Relaxed structures: Cm AlGa3N4(010) [wurtzite (11-20)] on P63mc AlN(11-20)

1 cell of AlGa3N4(010) on 2 of AlN(11-20), with [001] along [1-100]; the film is strained by −1.9% and −3.2% in the plane and +1.8% along its normal. The learned potential PET-MAD placed the film on the substrate, for up to three pairs of terminations. DFT then relaxed up to 6 Å on each side of the interface, with the rest of the substrate held and the rest of the film rigid, and the same atoms of each slab alone.

The strained slab of Cm AlGa3N4(010) [wurtzite (11-20)] alone (12 Al, 36 Ga and 48 N atoms), relaxed in r2SCAN+rVV10:
96
Lattice="0 5.3721 0 -9.9436 0 0 0 0 32" pbc="T T F"
N -6.899 0.915 7.143
N -9.325 4.422 7.116
N -4.435 4.399 7.077
N -1.941 0.938 7.195
Ga -5.091 0.748 7.322
Ga -0.131 0.724 7.322
Ga -2.632 4.603 7.335
Al -7.572 4.634 7.365
Ga -7.473 1.8 8.731
Al -2.497 1.79 8.745
Ga -5 3.571 8.714
Ga -0.009 3.582 8.712
N -9.381 1.767 8.76
N -4.364 1.77 8.759
N -6.922 3.64 8.789
N -1.928 3.559 8.768
N -6.907 0.891 10.374
Ga -4.988 0.903 10.385
Ga -0.037 0.896 10.382
N -1.964 0.956 10.38
N -4.421 4.445 10.358
N -9.347 4.455 10.363
Al -7.478 4.48 10.395
Ga -2.506 4.474 10.388
N -9.391 1.774 11.979
Ga -7.479 1.784 11.979
N -4.37 1.78 11.979
Al -2.501 1.786 11.982
N -6.931 3.635 11.986
Ga -5.005 3.59 11.974
N -1.931 3.565 11.983
Ga -0.011 3.601 11.975
N -6.91 0.877 13.586
Ga -4.988 0.918 13.585
N -1.959 0.947 13.585
Ga -0.032 0.906 13.585
N -9.343 4.472 13.585
Al -7.473 4.466 13.585
N -4.422 4.464 13.585
Ga -2.506 4.466 13.586
N -9.394 1.778 15.194
Ga -7.478 1.78 15.194
N -4.371 1.786 15.194
Al -2.501 1.78 15.194
N -6.931 3.633 15.194
Ga -5.004 3.592 15.193
N -1.939 3.563 15.194
Ga -0.016 3.604 15.194
N -6.91 0.877 16.803
Ga -4.988 0.918 16.802
N -1.959 0.947 16.803
Ga -0.032 0.906 16.802
N -9.343 4.472 16.802
Al -7.473 4.466 16.802
N -4.422 4.464 16.802
Ga -2.506 4.466 16.803
N -9.394 1.778 18.411
Ga -7.478 1.78 18.412
N -4.371 1.786 18.411
Al -2.501 1.78 18.411
N -6.931 3.633 18.411
Ga -5.004 3.592 18.411
N -1.939 3.563 18.412
Ga -0.016 3.604 18.411
N -6.91 0.877 20.02
Ga -4.988 0.918 20.019
N -1.959 0.947 20.02
Ga -0.032 0.906 20.019
N -9.343 4.472 20.019
Al -7.473 4.466 20.02
N -4.422 4.464 20.019
Ga -2.506 4.466 20.02
N -9.397 1.761 21.642
Ga -7.48 1.788 21.607
N -4.379 1.769 21.635
Al -2.508 1.789 21.604
N -6.938 3.641 21.624
Ga -5.008 3.583 21.61
N -1.94 3.571 21.628
Ga -0.02 3.591 21.606
N -6.904 0.876 23.229
N -1.954 0.949 23.212
N -9.336 4.454 23.236
Al -7.468 4.479 23.25
N -4.415 4.454 23.234
Ga -4.984 0.894 23.281
Ga -0.035 0.883 23.28
Ga -2.506 4.481 23.266
Ga -7.607 1.932 24.647
Al -2.603 1.943 24.627
Ga -5.105 3.4 24.658
Ga -0.128 3.426 24.654
N -6.911 3.637 24.806
N -9.406 1.711 24.916
N -4.353 1.734 24.877
N -1.93 3.596 24.857
